Relaxed structures from a DFT study of the aqueous cleavage of the Ge-O bond of GeCl3-OGeH3 (a cluster model of GeO2) by HF; 3 further explicit waters

They can include metastable forms and fragments. Learned potentials proposed many of the starting structures.

The reactants' complex (3 Cl, 1 F, 2 Ge, 10 H and 4 O atoms, singlet), relaxed in B3LYP-D4 in a continuum of water:
20
pbc="F F F"
Cl 3.137 1.991 0.159
Ge 1.039 1.887 0.632
Cl 0.809 0.942 2.545
Cl 0.266 3.893 0.755
O 0.166 0.937 -0.551
Ge -0.11 1.228 -2.38
F 2.988 -2.036 0.896
O -2.346 0.01 0.547
O -1.284 -2.343 1.473
O 0.809 -1.826 -0.171
H -1.035 0.062 -2.724
H -0.759 2.611 -2.478
H 1.282 1.149 -3.015
H 2.081 -1.937 0.468
H -2.591 0.65 1.232
H -1.527 0.372 0.151
H -1.772 -1.525 1.204
H -1.844 -3.08 1.187
H 0.618 -0.885 -0.37
H 0.073 -2.101 0.438

The products' complex (3 Cl, 1 F, 2 Ge, 10 H and 4 O atoms, singlet), relaxed in B3LYP-D4 in a continuum of water:
20
pbc="F F F"
Cl -1.488 -3.446 2.472
Ge -0.382 -2.244 1.001
Cl -1.412 -1.854 -0.904
Cl 0.721 -4.106 0.142
O 0.176 1.907 -0.754
Ge 0.387 1.183 -2.488
F -1.166 -0.71 1.705
O 1.196 -1.478 1.416
O 1.866 1.103 0.948
O -2.041 1.487 0.432
H 1.208 -0.087 -2.271
H -1.057 0.96 -2.931
H 1.125 2.297 -3.23
H 1.935 -2.057 1.166
H -0.749 1.758 -0.322
H 0.883 1.6 -0.055
H 1.792 1.595 1.781
H -2.768 1.279 -0.175
H -1.838 0.644 0.9
H 1.611 0.17 1.165

An intermediate (3 Cl, 1 F, 2 Ge, 10 H and 4 O atoms, singlet), relaxed in B3LYP-D4 in a continuum of water:
20
pbc="F F F"
Cl -1.502 -3.294 0.066
Ge -1.651 -1.049 -0.22
Cl -1.855 -0.552 1.988
Cl -3.887 -1.04 -0.628
O 0.301 -0.878 -0.04
Ge 1.532 -0.715 -1.448
F -1.281 -1.17 -2.008
O -1.659 0.961 -0.566
O 0.166 2.373 0.595
O 1.393 0.345 2.052
H 1.477 -2.059 -2.169
H 1.083 0.487 -2.278
H 2.831 -0.474 -0.672
H -1.596 1.134 -1.522
H -0.915 1.509 -0.125
H 0.798 2.733 -0.046
H 0.688 1.757 1.157
H 0.65 -0.494 0.816
H 1.07 0.175 2.952
H 2.358 0.252 2.095

An intermediate (3 Cl, 1 F, 2 Ge, 10 H and 4 O atoms, singlet), relaxed in B3LYP-D4 in a continuum of water:
20
pbc="F F F"
Cl -2.225 -0.4 1.665
Ge -1.888 -0.2 -0.507
Cl -2.678 1.989 -0.487
Cl -3.444 -0.81 -1.945
O -0.262 0.293 -1.073
Ge 0.202 1.614 -2.278
F -1.301 -1.977 -0.499
O 1.614 -0.377 0.561
O 0.778 -2.744 1.021
O 1.246 1.07 2.666
H 0.357 2.921 -1.492
H -0.902 1.661 -3.338
H 1.537 1.083 -2.815
H 1.475 0.199 1.394
H 0.9 -0.093 -0.113
H 1.376 -1.351 0.799
H 1.293 -3.445 0.592
H -0.029 -2.629 0.467
H 0.298 1.246 2.792
H 1.654 1.949 2.59

An intermediate (3 Cl, 1 F, 2 Ge, 10 H and 4 O atoms, singlet), relaxed in B3LYP-D4 in a continuum of water:
20
pbc="F F F"
Cl -2.156 -0.68 2.329
Ge -1.638 -0.824 0.081
Cl -3.803 -0.676 -0.609
Cl -1.628 -3.126 0.116
O 0.331 -0.959 0.584
Ge 1.331 -0.171 1.97
F -1.023 -0.884 -1.66
O -1.364 1.041 0.01
O 1.399 0.055 -2.369
O 0.741 1.972 -0.829
H 0.63 1.162 2.197
H 2.726 -0.063 1.348
H 1.247 -1.153 3.14
H 2.13 -0.481 -2.021
H 0.582 -0.457 -2.175
H -1.639 1.473 0.835
H 1.1 1.248 -1.472
H 0.689 -1.823 0.316
H 0.553 2.768 -1.356
H -0.208 1.577 -0.435
